Relaxed point defects in Ga14Se19 (C2)

Each is one defect in a periodic cell, named by the atoms that it adds and removes. Nearby atoms may have rearranged, and its site needn't be the most stable one. Unless it was free, the lattice is the bulk crystal's, which may come from another functional.

One interstitial Ga atom (Ga29Se38, charge +2, atomic moments summing to 0.7 μB), relaxed in r2SCAN+rVV10:
67
Lattice="-6.1357 6.7411 -9.2887 -6.1357 -6.7411 -9.2887 -13.0323 0 0.2334" pbc="T T T"
Ga -13.353 0.041 -17.967
Ga -17.603 0.297 -17.905
Se -13.218 -1.615 -16.1
Ga -22.171 1.165 -16.11
Se -16.906 -0.078 -15.483
Ga -15.508 -2.038 -15.334
Se -19.961 1.299 -15.345
Ga -15.363 1.796 -14.947
Se -10.807 0.638 -14.62
Se -18.986 -2.405 -13.761
Se -14.142 0.642 -13.171
Se -15.038 -2.903 -13.096
Se -21.658 3.941 -12.909
Ga -9.593 1.803 -12.845
Ga -9.474 -2.025 -12.449
Ga -13.064 2.691 -12.321
Ga -19.586 -4.046 -12.199
Se -18.027 1.275 -12.189
Se -21.087 -0.069 -12.068
Se -11.757 -1.566 -11.663
Ga -15.81 1.148 -11.441
Se -11.143 2.17 -10.963
Se -17.665 -4.58 -10.841
Se -8.309 -3.414 -10.829
Ga -18.594 3.012 -10.718
Se -14.824 3.301 -10.73
Ga -12.095 -3.683 -10.567
Se -7.822 2.747 -10.053
Ga -7.344 0.279 -9.882
Se -14.351 -3.969 -9.769
Ga -11.602 0.07 -9.794
Se -9.364 6.219 -9.843
Se -15.785 -0.558 -9.74
Se -9.451 -0.527 -8.644
Ga -17.895 0.29 -8.629
Se -10.985 -3.972 -8.454
Ga -13.716 -0.006 -8.466
Se -17.491 2.775 -8.505
Se -16.044 6.187 -8.511
Ga -6.719 3.025 -7.933
Se -10.534 3.317 -7.664
Ga -13.251 -3.727 -7.553
Se -7.658 -4.582 -7.527
Se -17.043 -3.426 -7.527
Se -14.185 2.183 -7.399
Ga -9.526 1.183 -6.957
Se -13.584 -1.562 -6.582
Se -4.246 -0.098 -6.393
Se -7.214 1.288 -6.327
Ga -5.751 -4.046 -6.159
Ga -12.265 2.687 -6.036
Ga -15.869 -2.091 -5.854
Ga -15.762 1.714 -5.593
Se -3.818 3.838 -5.388
Se -10.227 -2.825 -5.331
Se -11.15 0.638 -5.224
Se -6.355 -2.407 -4.598
Ga -6.369 3.109 -4.615
Se -14.567 0.659 -3.746
Ga -9.971 1.702 -3.371
Ga -9.845 -2.088 -3.112
Se -5.466 1.321 -2.878
Se -8.43 -0.089 -2.808
Se -12.136 -1.554 -2.379
Ga -3.16 1.187 -2.242
Ga -11.993 -0.023 -0.477
Ga -7.808 0.297 -0.344

One interstitial Ga atom (Ga29Se38, charge -2, atomic moments summing to 0.7 μB), relaxed in r2SCAN+rVV10:
67
Lattice="-6.1357 6.7411 -9.2887 -6.1357 -6.7411 -9.2887 -13.0323 0 0.2334" pbc="T T T"
Ga -13.3 -0.106 -17.875
Ga -17.57 0.184 -17.912
Ga -22.105 1.159 -16.106
Se -13.246 -1.714 -16.016
Se -17.246 -0.532 -15.631
Ga -15.556 -2.174 -15.329
Se -19.908 1.337 -15.334
Ga -15.933 1.911 -15.032
Se -10.766 0.589 -14.66
Se -19.046 -2.41 -13.668
Se -14.184 0.617 -13.221
Se -15.171 -2.805 -13.051
Ga -9.578 1.754 -12.851
Se -21.539 3.854 -12.88
Ga -9.522 -2.071 -12.5
Ga -13.104 2.565 -12.368
Se -17.978 1.313 -12.204
Ga -19.59 -4.043 -12.086
Se -21.142 -0.1 -12.114
Se -11.813 -1.596 -11.719
Ga -15.759 1.102 -11.46
Se -11.153 2.12 -11.002
Se -8.356 -3.399 -10.787
Se -14.779 3.311 -10.751
Se -17.67 -4.623 -10.743
Ga -12.008 -3.744 -10.642
Ga -18.569 2.911 -10.573
Se -7.806 2.692 -9.962
Ga -11.685 0.015 -9.867
Ga -7.387 0.106 -9.855
Se -14.278 -3.935 -9.761
Se -9.299 6.168 -9.811
Se -15.708 -0.549 -9.707
Se -9.633 -0.606 -8.683
Ga -13.698 0.023 -8.464
Ga -17.904 0.092 -8.48
Se -15.974 6.191 -8.503
Se -10.933 -4.057 -8.419
Se -17.51 2.689 -8.379
Ga -6.744 2.88 -7.774
Se -10.555 3.132 -7.678
Se -7.584 -4.679 -7.585
Ga -13.188 -3.718 -7.581
Se -16.946 -3.405 -7.487
Se -14.2 2.164 -7.339
Ga -9.627 1.024 -6.915
Ga -7.565 -1.622 -6.712
Se -13.516 -1.56 -6.575
Ga -5.719 -4.154 -6.241
Se -4.162 -0.093 -6.199
Se -7.39 1.238 -6.145
Ga -12.287 2.735 -5.985
Ga -15.793 -2.071 -5.786
Ga -15.73 1.77 -5.45
Se -9.741 -2.125 -5.367
Se -3.736 3.873 -5.42
Se -11.264 0.71 -5.106
Se -6.094 -2.523 -4.533
Se -14.506 0.65 -3.643
Ga -9.978 1.82 -3.351
Ga -9.732 -1.921 -3.046
Se -5.364 1.321 -2.947
Se -8.376 0.051 -2.734
Se -12.061 -1.66 -2.32
Ga -3.167 1.155 -2.183
Ga -11.977 -0.101 -0.433
Ga -7.715 0.339 -0.343

One interstitial Se atom (Ga28Se39, charge +2), loosely relaxed in r2SCAN+rVV10:
67
Lattice="-6.1357 6.7411 -9.2887 -6.1357 -6.7411 -9.2887 -13.0323 0 0.2334" pbc="T T T"
Ga -17.518 0.306 -17.979
Ga -13.299 -0.064 -17.933
Ga -22.1 1.149 -16.14
Se -13.166 -1.594 -16.043
Se -16.891 -0.129 -15.518
Ga -15.447 -2.119 -15.279
Se -19.936 1.388 -15.306
Ga -15.259 1.543 -15.011
Se -10.753 0.591 -14.657
Se -18.951 -2.422 -13.778
Se -15.03 -2.838 -13.057
Se -14.061 0.603 -13.128
Ga -9.535 1.719 -12.851
Ga -9.413 -2.074 -12.539
Se -17.904 1.508 -12.385
Ga -13.037 2.632 -12.253
Ga -19.552 -4.061 -12.22
Se -21.012 -0.067 -12.058
Se -11.703 -1.586 -11.754
Ga -15.795 1.133 -11.435
Se -11.094 2.124 -10.964
Se -17.623 -4.585 -10.871
Se -8.257 -3.409 -10.853
Ga -12.04 -3.729 -10.733
Ga -18.568 3.017 -10.679
Se -14.738 3.277 -10.655
Se -7.778 2.777 -10.033
Ga -11.639 -0.037 -9.882
Se -9.281 6.204 -9.85
Se -14.29 -3.967 -9.828
Ga -7.354 0.313 -9.844
Se -15.83 -0.56 -9.744
Se -9.491 -0.483 -8.682
Ga -17.923 0.315 -8.578
Se -10.951 -3.965 -8.517
Ga -13.715 -0.019 -8.498
Se -17.451 2.782 -8.517
Se -15.979 6.188 -8.539
Ga -6.665 3.049 -7.84
Se -10.514 3.338 -7.674
Se -7.626 -4.622 -7.552
Ga -13.21 -3.741 -7.64
Se -17.009 -3.445 -7.61
Se -14.148 2.134 -7.4
Ga -9.457 1.233 -6.975
Se -13.559 -1.593 -6.605
Ga -5.658 -4.154 -6.264
Se -7.225 1.391 -6.266
Se -17.262 -0.066 -6.175
Ga -15.854 -2.052 -5.96
Ga -12.233 2.675 -6.048
Se -8.199 -1.723 -5.923
Ga -15.741 1.8 -5.548
Se -3.684 3.93 -5.47
Se -11.088 0.641 -5.239
Se -10.066 -2.972 -5.13
Se -6.19 -2.413 -4.607
Se -2.997 -2.679 -3.89
Se -14.533 0.647 -3.764
Ga -9.912 1.799 -3.435
Se -5.36 1.32 -2.985
Ga -9.82 -1.976 -2.833
Se -8.367 -0.06 -2.795
Se -12.135 -1.538 -2.362
Ga -3.144 1.181 -2.254
Ga -11.963 0.03 -0.458
Ga -7.726 0.311 -0.37

One interstitial Se atom (Ga28Se39, charge +4), loosely relaxed in r2SCAN+rVV10:
67
Lattice="-6.1357 6.7411 -9.2887 -6.1357 -6.7411 -9.2887 -13.0323 0 0.2334" pbc="T T T"
Ga -13.31 0.051 -18.008
Ga -17.545 0.329 -17.966
Se -13.167 -1.482 -16.08
Ga -22.068 1.091 -16.1
Ga -15.495 -1.974 -15.582
Se -16.927 -0.082 -15.484
Se -19.894 1.314 -15.278
Ga -15.368 1.754 -14.961
Se -10.765 0.598 -14.635
Se -18.822 -2.371 -13.685
Se -14.662 -3.398 -13.627
Se -14.138 0.613 -13.175
Ga -9.546 1.78 -12.885
Se -21.645 3.928 -12.865
Ga -9.49 -2.066 -12.465
Ga -13.038 2.633 -12.299
Ga -19.549 -3.996 -12.156
Se -21.096 -0.071 -12.084
Se -18.035 1.253 -11.921
Se -11.757 -1.463 -11.667
Ga -15.715 1.155 -11.387
Se -11.089 2.242 -11.008
Se -17.564 -4.53 -10.854
Se -8.245 -3.339 -10.783
Se -14.744 3.29 -10.675
Ga -18.643 3.129 -10.552
Ga -12.097 -3.501 -10.505
Ga -7.59 0.29 -9.928
Se -7.869 2.794 -9.893
Se -14.331 -3.962 -9.752
Ga -11.654 0.13 -9.822
Se -9.309 6.185 -9.833
Se -15.776 -0.598 -9.737
Ga -18.107 0.353 -9.371
Se -9.513 -0.535 -8.606
Se -15.964 6.15 -8.518
Se -10.941 -3.953 -8.423
Ga -13.727 0.043 -8.418
Se -17.539 2.645 -8.375
Ga -6.699 3.121 -7.772
Se -10.627 3.285 -7.728
Se -7.674 -4.589 -7.566
Ga -13.203 -3.758 -7.544
Se -16.925 -3.468 -7.542
Se -14.257 2.178 -7.314
Ga -9.656 1.171 -6.954
Se -13.506 -1.575 -6.591
Ga -5.665 -4.195 -6.326
Se -17.173 -0.174 -6.168
Ga -12.308 2.718 -6.003
Ga -15.72 -2.189 -5.823
Se -7.532 1.729 -5.83
Ga -15.757 1.817 -5.4
Se -3.786 3.898 -5.378
Se -10.318 -2.927 -5.215
Se -11.254 0.589 -5.23
Se -6.764 -2.563 -4.92
Se -5.416 -0.567 -4.404
Se -14.525 0.687 -3.65
Ga -10.012 1.537 -3.385
Ga -9.848 -2.135 -3.028
Se -8.385 -0.156 -2.785
Se -5.338 1.569 -2.78
Se -12.118 -1.53 -2.326
Ga -3.106 1.235 -2.124
Ga -11.908 0.039 -0.441
Ga -7.732 0.315 -0.338

One interstitial Se atom (Ga28Se39, charge -2), loosely relaxed in r2SCAN+rVV10:
67
Lattice="-6.1357 6.7411 -9.2887 -6.1357 -6.7411 -9.2887 -13.0323 0 0.2334" pbc="T T T"
Ga -13.328 -0.076 -17.873
Ga -17.551 0.273 -17.94
Ga -22.103 1.139 -16.062
Se -13.233 -1.629 -15.997
Se -16.881 -0.089 -15.484
Se -19.887 1.303 -15.327
Ga -15.483 -2.085 -15.222
Ga -15.371 1.777 -14.941
Se -10.808 0.665 -14.62
Se -19.008 -2.426 -13.685
Se -14.155 0.661 -13.145
Se -15.178 -2.806 -12.974
Se -21.633 3.926 -12.852
Ga -9.583 1.79 -12.814
Ga -9.512 -2.069 -12.525
Se -8.114 -0.077 -12.281
Ga -13.077 2.711 -12.342
Ga -19.601 -4.051 -12.097
Se -18.004 1.308 -12.124
Se -11.791 -1.572 -11.713
Ga -15.808 1.131 -11.362
Se -11.177 2.161 -10.967
Se -8.433 -3.495 -10.853
Se -17.673 -4.659 -10.783
Ga -12.093 -3.741 -10.729
Se -14.815 3.322 -10.726
Ga -18.584 2.96 -10.53
Se -7.819 2.717 -9.936
Se -14.326 -3.972 -9.802
Ga -11.641 0.022 -9.832
Ga -7.388 0.103 -9.826
Se -9.307 6.162 -9.826
Se -15.714 -0.544 -9.672
Se -6.172 -1.924 -9.321
Se -9.595 -0.521 -8.637
Ga -17.987 0.18 -8.562
Se -10.984 -3.983 -8.538
Ga -13.687 0.007 -8.476
Se -15.982 6.192 -8.497
Se -17.479 3.112 -8.394
Ga -6.673 2.956 -7.779
Ga -13.223 -3.749 -7.6
Se -10.548 3.334 -7.601
Se -7.669 -4.632 -7.532
Se -16.926 -3.461 -7.468
Se -14.156 2.165 -7.364
Ga -9.5 1.172 -6.949
Se -13.539 -1.588 -6.601
Se -4.187 -0.072 -6.331
Ga -5.743 -4.025 -6.215
Se -7.304 1.329 -6.178
Ga -12.267 2.695 -5.982
Ga -15.827 -2.042 -5.788
Ga -15.774 1.783 -5.537
Se -3.741 3.904 -5.447
Se -10.204 -2.819 -5.327
Se -11.16 0.65 -5.198
Se -6.358 -2.399 -4.632
Se -14.548 0.665 -3.724
Ga -9.982 1.775 -3.375
Ga -9.891 -2.08 -3.089
Se -5.461 1.278 -2.976
Se -8.471 -0.087 -2.821
Se -12.172 -1.616 -2.341
Ga -3.24 1.102 -2.268
Ga -11.997 -0.113 -0.425
Ga -7.766 0.295 -0.385

One interstitial Se atom (Ga28Se39, charge -4), loosely relaxed in r2SCAN+rVV10:
67
Lattice="-6.1357 6.7411 -9.2887 -6.1357 -6.7411 -9.2887 -13.0323 0 0.2334" pbc="T T T"
Ga -17.593 0.298 -17.988
Ga -13.325 0.05 -17.924
Se -13.16 -1.56 -16.097
Ga -22.156 1.213 -16.134
Se -16.838 -0.205 -15.647
Ga -15.418 -2.201 -15.402
Se -19.924 1.219 -15.45
Ga -15.554 1.777 -15.028
Se -10.838 0.67 -14.716
Se -17.351 2.975 -14.156
Se -18.966 -2.312 -13.785
Se -14.186 0.716 -13.262
Se -15.153 -2.684 -13.065
Se -21.269 3.76 -13.015
Ga -9.723 1.948 -12.907
Ga -9.534 -1.928 -12.535
Se -8.233 0.063 -12.416
Ga -13.076 2.663 -12.309
Ga -19.529 -3.904 -12.178
Se -11.803 -1.496 -11.668
Se -18.095 0.896 -11.643
Ga -15.753 1.131 -11.365
Se -8.285 -3.254 -10.862
Se -11.177 2.164 -10.924
Se -14.905 3.422 -10.93
Se -17.64 -4.495 -10.793
Ga -12.085 -3.665 -10.684
Ga -18.587 2.973 -10.546
Se -7.855 3.077 -10.019
Ga -7.433 0.369 -9.884
Se -15.364 -0.574 -9.762
Se -14.302 -3.887 -9.72
Ga -11.556 0.067 -9.742
Ga -13.935 -6.344 -9.649
Se -9.55 -0.63 -8.722
Ga -17.973 -0.163 -8.693
Se -10.966 -3.963 -8.513
Se -16.058 6.242 -8.527
Ga -13.553 0.109 -8.408
Se -17.523 2.63 -8.39
Ga -6.754 2.978 -7.878
Se -10.519 3.298 -7.728
Se -7.703 -4.489 -7.521
Ga -13.159 -3.689 -7.515
Se -16.948 -3.327 -7.491
Se -14.144 2.235 -7.341
Se -13.467 -1.508 -6.557
Ga -9.252 0.316 -6.544
Ga -5.733 -4.004 -6.226
Se -4.123 -0.031 -6.117
Se -7.262 1.509 -6.141
Ga -12.149 2.805 -6.087
Ga -15.761 -1.947 -5.768
Se -8.602 -1.736 -5.552
Ga -15.716 1.824 -5.476
Se -3.722 3.941 -5.428
Se -11.198 0.779 -5.087
Se -5.698 -2.585 -4.347
Se -14.438 0.776 -3.656
Ga -9.903 -2.125 -3.583
Ga -9.864 1.886 -3.354
Se -5.368 1.41 -2.957
Se -8.443 0.047 -2.694
Se -12.046 -1.6 -2.353
Ga -3.138 1.324 -2.244
Se -3.158 -0.412 -0.59
Ga -11.996 0.025 -0.515

One interstitial Se atom (Ga28Se39, charge -3, atomic moments summing to 0.7 μB), loosely relaxed in r2SCAN+rVV10:
67
Lattice="-6.1357 6.7411 -9.2887 -6.1357 -6.7411 -9.2887 -13.0323 0 0.2334" pbc="T T T"
Ga -17.586 0.276 -17.978
Ga -13.325 0.074 -17.91
Se -13.175 -1.532 -16.075
Ga -22.154 1.194 -16.13
Se -16.858 -0.199 -15.62
Ga -15.44 -2.186 -15.375
Se -19.926 1.232 -15.439
Ga -15.554 1.765 -15.005
Se -10.799 0.655 -14.668
Se -17.324 3.026 -14.166
Se -18.982 -2.336 -13.795
Se -14.184 0.704 -13.225
Se -15.15 -2.69 -13.051
Se -21.3 3.792 -12.992
Ga -9.685 1.927 -12.866
Ga -9.509 -1.979 -12.525
Se -8.186 0.023 -12.347
Ga -13.068 2.669 -12.295
Ga -19.542 -3.95 -12.207
Se -11.786 -1.536 -11.693
Se -18.101 0.975 -11.692
Ga -15.766 1.168 -11.378
Se -8.285 -3.322 -10.866
Se -11.175 2.147 -10.909
Se -14.898 3.435 -10.921
Se -17.655 -4.504 -10.808
Ga -12.074 -3.701 -10.693
Ga -18.58 3.031 -10.586
Se -7.831 2.872 -9.982
Ga -7.429 0.304 -9.867
Se -9.274 6.286 -9.862
Ga -11.584 0.029 -9.782
Ga -13.937 -6.36 -9.657
Se -14.297 -3.89 -9.735
Se -15.577 -0.504 -9.676
Se -9.519 -0.596 -8.745
Ga -17.959 0.202 -8.665
Se -10.956 -3.98 -8.523
Se -16.059 6.24 -8.53
Ga -13.605 0.063 -8.428
Se -17.498 2.776 -8.399
Ga -6.74 3.039 -7.824
Se -10.5 3.306 -7.724
Se -7.693 -4.492 -7.481
Ga -13.153 -3.701 -7.532
Se -16.968 -3.353 -7.488
Se -14.125 2.218 -7.373
Se -13.475 -1.526 -6.564
Ga -9.222 0.35 -6.548
Ga -5.72 -4.022 -6.178
Se -4.14 -0.043 -6.238
Se -7.217 1.519 -6.134
Ga -12.142 2.795 -6.1
Ga -15.769 -1.978 -5.794
Se -8.598 -1.725 -5.613
Ga -15.712 1.815 -5.521
Se -3.716 3.928 -5.432
Se -11.185 0.77 -5.109
Se -5.717 -2.566 -4.334
Se -14.471 0.736 -3.699
Ga -9.857 -2.083 -3.592
Ga -9.883 1.886 -3.361
Se -5.372 1.363 -2.961
Se -8.45 0.044 -2.713
Se -12.06 -1.565 -2.363
Ga -3.144 1.26 -2.251
Ga -12.003 0.033 -0.507

Ga in place of one Se atom (Ga29Se37, charge +1), loosely relaxed in r2SCAN+rVV10:
66
Lattice="-6.1357 6.7411 -9.2887 -6.1357 -6.7411 -9.2887 -13.0323 0 0.2334" pbc="T T T"
Ga -13.32 0.104 -17.987
Ga -17.551 0.335 -17.973
Se -13.116 -1.437 -16.12
Ga -22.151 1.179 -16.093
Se -16.925 -0.02 -15.552
Ga -15.441 -1.879 -15.474
Se -19.941 1.341 -15.351
Ga -15.371 1.812 -14.958
Se -9.771 -2.775 -14.738
Se -10.77 0.65 -14.595
Se -18.771 -2.405 -13.692
Se -14.21 0.59 -13.173
Se -21.667 3.96 -12.871
Ga -9.562 1.803 -12.812
Ga -9.46 -2.054 -12.503
Ga -13.085 2.616 -12.302
Ga -19.54 -4.056 -12.208
Se -18.063 1.291 -12.12
Se -21.078 -0.065 -12.009
Se -11.761 -1.588 -11.716
Ga -15.845 1.095 -11.406
Se -11.154 2.119 -10.96
Se -8.269 -3.412 -10.854
Se -17.639 -4.593 -10.799
Ga -12.065 -3.742 -10.703
Se -14.829 3.204 -10.678
Ga -18.598 3.007 -10.601
Se -7.81 2.76 -9.913
Se -14.322 -4.013 -9.841
Ga -11.601 -0.012 -9.827
Ga -7.348 0.291 -9.838
Se -9.302 6.238 -9.844
Se -15.809 -0.582 -9.682
Se -9.44 -0.534 -8.609
Se -10.99 -3.933 -8.524
Ga -17.914 0.282 -8.539
Se -16.022 6.198 -8.485
Ga -13.694 -0.009 -8.449
Se -17.494 2.758 -8.4
Ga -6.692 3.129 -7.767
Se -10.567 3.339 -7.745
Ga -13.252 -3.721 -7.616
Se -7.652 -4.529 -7.522
Se -17.044 -3.409 -7.494
Se -14.148 2.16 -7.363
Ga -9.544 1.207 -6.975
Se -13.602 -1.581 -6.584
Se -4.275 -0.058 -6.32
Ga -5.745 -4.058 -6.132
Se -7.393 1.643 -5.98
Ga -12.207 2.699 -6.029
Ga -15.89 -2.061 -5.816
Ga -15.765 1.794 -5.536
Se -10.242 -2.83 -5.288
Se -11.119 0.646 -5.196
Se -6.374 -2.451 -4.55
Ga -8.817 3.245 -4.496
Se -14.521 0.664 -3.752
Ga -9.851 1.567 -3.172
Ga -9.854 -2.178 -3.045
Se -5.389 1.32 -2.972
Se -8.36 -0.265 -2.727
Se -12.126 -1.583 -2.316
Ga -3.16 1.185 -2.266
Ga -11.972 -0.007 -0.449
Ga -7.748 0.256 -0.322

Ga in place of one Se atom (Ga29Se37, charge +3), relaxed in r2SCAN+rVV10:
66
Lattice="-6.1357 6.7411 -9.2887 -6.1357 -6.7411 -9.2887 -13.0323 0 0.2334" pbc="T T T"
Ga -13.371 0.03 -17.916
Ga -22.088 1.171 -16.191
Se -13.17 -1.532 -16.045
Se -17.063 -0.291 -15.613
Ga -15.434 -2.112 -15.281
Se -19.925 1.446 -15.336
Se -10.729 0.676 -14.685
Ga -16.579 1.477 -14.074
Se -18.96 -2.427 -13.755
Se -14.346 0.553 -13.236
Se -15.05 -2.818 -13.051
Ga -9.457 1.573 -12.783
Ga -9.426 -2.123 -12.496
Ga -13.161 2.562 -12.489
Ga -19.547 -4.07 -12.205
Se -17.944 1.156 -12.06
Se -20.96 -0.162 -11.983
Se -11.713 -1.55 -11.791
Ga -15.686 1.054 -11.215
Se -11.182 2.174 -11.131
Se -17.59 -4.567 -10.885
Ga -12.041 -3.717 -10.798
Se -8.258 -3.476 -10.809
Se -14.759 3.293 -10.784
Ga -18.556 3.055 -10.626
Se -7.776 2.755 -10.034
Se -14.278 -3.956 -9.864
Ga -11.587 0.016 -9.926
Ga -7.357 0.29 -9.755
Se -9.296 6.21 -9.831
Se -15.764 -0.62 -9.581
Ga -11.455 -6.43 -8.757
Se -9.481 -0.513 -8.681
Se -10.914 -3.999 -8.599
Se -15.984 6.2 -8.581
Ga -13.615 0.055 -8.485
Ga -17.941 0.305 -8.469
Se -17.451 2.783 -8.477
Ga -6.684 3.068 -7.811
Ga -13.158 -3.728 -7.694
Se -10.476 3.312 -7.692
Se -16.969 -3.382 -7.597
Se -14.127 2.187 -7.411
Ga -9.44 1.195 -6.981
Ga -8.128 -4.377 -6.605
Se -13.345 -1.556 -6.633
Se -4.188 -0.059 -6.321
Se -7.212 1.373 -6.263
Ga -15.634 -1.902 -6.134
Ga -12.204 2.707 -6.055
Ga -4.774 -3.629 -5.572
Ga -15.7 1.84 -5.541
Se -10.24 -2.978 -5.36
Se -3.67 3.95 -5.45
Se -11.087 0.651 -5.249
Se -6.827 -2.652 -5.07
Se -3.018 -2.754 -4.069
Se -14.511 0.64 -3.769
Ga -9.89 1.798 -3.471
Ga -9.844 -2.023 -3.091
Se -5.363 1.314 -3.027
Se -8.378 -0.097 -2.91
Se -12.147 -1.558 -2.384
Ga -3.153 1.148 -2.282
Ga -11.946 0.093 -0.475
Ga -7.749 0.31 -0.479

Ga in place of one Se atom (Ga29Se37, charge -1), relaxed in r2SCAN+rVV10:
66
Lattice="-6.1357 6.7411 -9.2887 -6.1357 -6.7411 -9.2887 -13.0323 0 0.2334" pbc="T T T"
Ga -17.59 0.331 -17.982
Ga -13.337 -0.085 -17.877
Ga -22.151 1.181 -16.146
Se -13.178 -1.594 -15.992
Se -16.92 -0.062 -15.64
Se -19.946 1.335 -15.397
Ga -15.506 -2.134 -15.087
Ga -15.439 1.748 -14.99
Se -10.76 0.641 -14.633
Se -22.66 -2.737 -14.51
Se -18.693 -2.492 -13.649
Se -14.186 0.633 -13.174
Se -21.638 3.933 -12.904
Ga -9.565 1.791 -12.837
Ga -16.104 -2.201 -12.616
Ga -9.445 -2.051 -12.485
Ga -13.083 2.664 -12.341
Ga -19.485 -4.129 -12.103
Se -18.033 1.259 -12.125
Se -21.073 -0.058 -12.013
Se -11.756 -1.561 -11.758
Ga -15.816 1.096 -11.4
Se -11.151 2.137 -10.989
Se -17.644 -4.722 -10.758
Se -8.272 -3.414 -10.84
Ga -12.076 -3.718 -10.749
Se -14.82 3.261 -10.722
Ga -18.583 2.988 -10.618
Se -14.335 -3.975 -9.882
Se -7.798 2.767 -9.937
Ga -11.594 -0.001 -9.847
Ga -7.373 0.308 -9.813
Se -9.323 6.208 -9.841
Se -15.789 -0.512 -9.602
Se -9.466 -0.551 -8.665
Se -10.995 -3.925 -8.577
Ga -17.94 0.319 -8.5
Se -16.004 6.193 -8.525
Ga -13.662 0.019 -8.428
Se -17.501 2.773 -8.409
Ga -13.252 -3.732 -7.672
Ga -6.723 3.036 -7.725
Se -10.532 3.276 -7.703
Se -7.652 -4.638 -7.525
Se -17.053 -3.398 -7.522
Se -14.135 2.179 -7.352
Ga -9.509 1.166 -6.96
Se -13.577 -1.604 -6.596
Se -4.227 -0.061 -6.295
Ga -5.759 -4.071 -6.165
Se -7.31 1.376 -6.148
Ga -12.154 2.597 -6.045
Ga -15.866 -2.075 -5.847
Ga -15.727 1.791 -5.519
Se -10.212 -2.837 -5.321
Se -11.101 0.575 -5.225
Se -6.344 -2.429 -4.605
Se -14.513 0.652 -3.734
Ga -9.683 1.948 -3.485
Ga -9.822 -2.082 -3.097
Se -5.343 1.376 -3.035
Se -8.361 -0.164 -2.828
Se -12.118 -1.612 -2.337
Ga -3.152 1.166 -2.235
Ga -12.024 -0.08 -0.425
Ga -7.77 0.279 -0.446

Ga in place of one Se atom (Ga29Se37, charge -3), relaxed in r2SCAN+rVV10:
66
Lattice="-6.1357 6.7411 -9.2887 -6.1357 -6.7411 -9.2887 -13.0323 0 0.2334" pbc="T T T"
Ga -13.402 -0.092 -18.061
Ga -17.558 0.229 -17.927
Se -13.224 -1.68 -16.152
Ga -22.23 1.325 -16.168
Se -16.976 -0.171 -15.507
Se -19.985 1.326 -15.405
Ga -15.459 -2.08 -15.286
Ga -15.368 1.804 -15.072
Se -11.016 0.915 -14.841
Se -18.961 -2.407 -13.647
Se -14.172 0.695 -13.173
Se -15.111 -2.792 -13.023
Ga -9.714 1.838 -12.991
Se -21.52 3.855 -12.907
Ga -9.521 -1.988 -12.512
Se -21.256 -0.002 -12.421
Ga -13.078 2.732 -12.397
Se -17.987 1.169 -12.103
Ga -19.525 -4.007 -12.033
Se -11.791 -1.533 -11.684
Ga -15.762 1.112 -11.363
Se -11.158 2.183 -11.033
Se -8.32 -3.366 -10.752
Se -17.626 -4.673 -10.733
Ga -12.059 -3.703 -10.701
Se -14.785 3.317 -10.715
Ga -18.591 2.835 -10.542
Ga -7.349 -0.094 -10.088
Se -7.818 2.628 -9.982
Se -9.413 6.085 -9.942
Se -14.281 -3.964 -9.788
Ga -11.621 0.086 -9.828
Se -15.589 -0.55 -9.677
Se -9.677 -0.585 -8.613
Se -10.936 -4.038 -8.521
Ga -13.63 0.076 -8.463
Se -16.039 6.244 -8.484
Ga -17.94 -0.09 -8.371
Se -17.487 2.684 -8.385
Ga -6.726 2.835 -7.823
Ga -13.188 -3.706 -7.588
Se -10.526 3.256 -7.604
Ga -7.609 -4.8 -7.548
Se -16.863 -3.163 -7.546
Se -14.135 2.201 -7.29
Ga -9.508 1.076 -6.935
Se -13.427 -1.531 -6.596
Ga -5.886 -3.594 -6.436
Se -7.3 1.221 -6.187
Se -4.085 -0.02 -6.047
Ga -12.22 2.699 -5.94
Ga -15.717 -1.965 -5.766
Ga -15.687 1.826 -5.414
Se -3.735 3.899 -5.399
Se -10.124 -2.743 -5.316
Se -11.145 0.662 -5.107
Se -6.227 -2.255 -4.491
Se -14.453 0.721 -3.597
Ga -9.926 1.813 -3.341
Ga -9.821 -2.084 -3.086
Se -5.39 1.389 -2.986
Se -8.439 -0.055 -2.764
Se -12.113 -1.755 -2.367
Ga -3.193 1.19 -2.199
Ga -12.033 -0.203 -0.501
Ga -7.769 0.298 -0.333
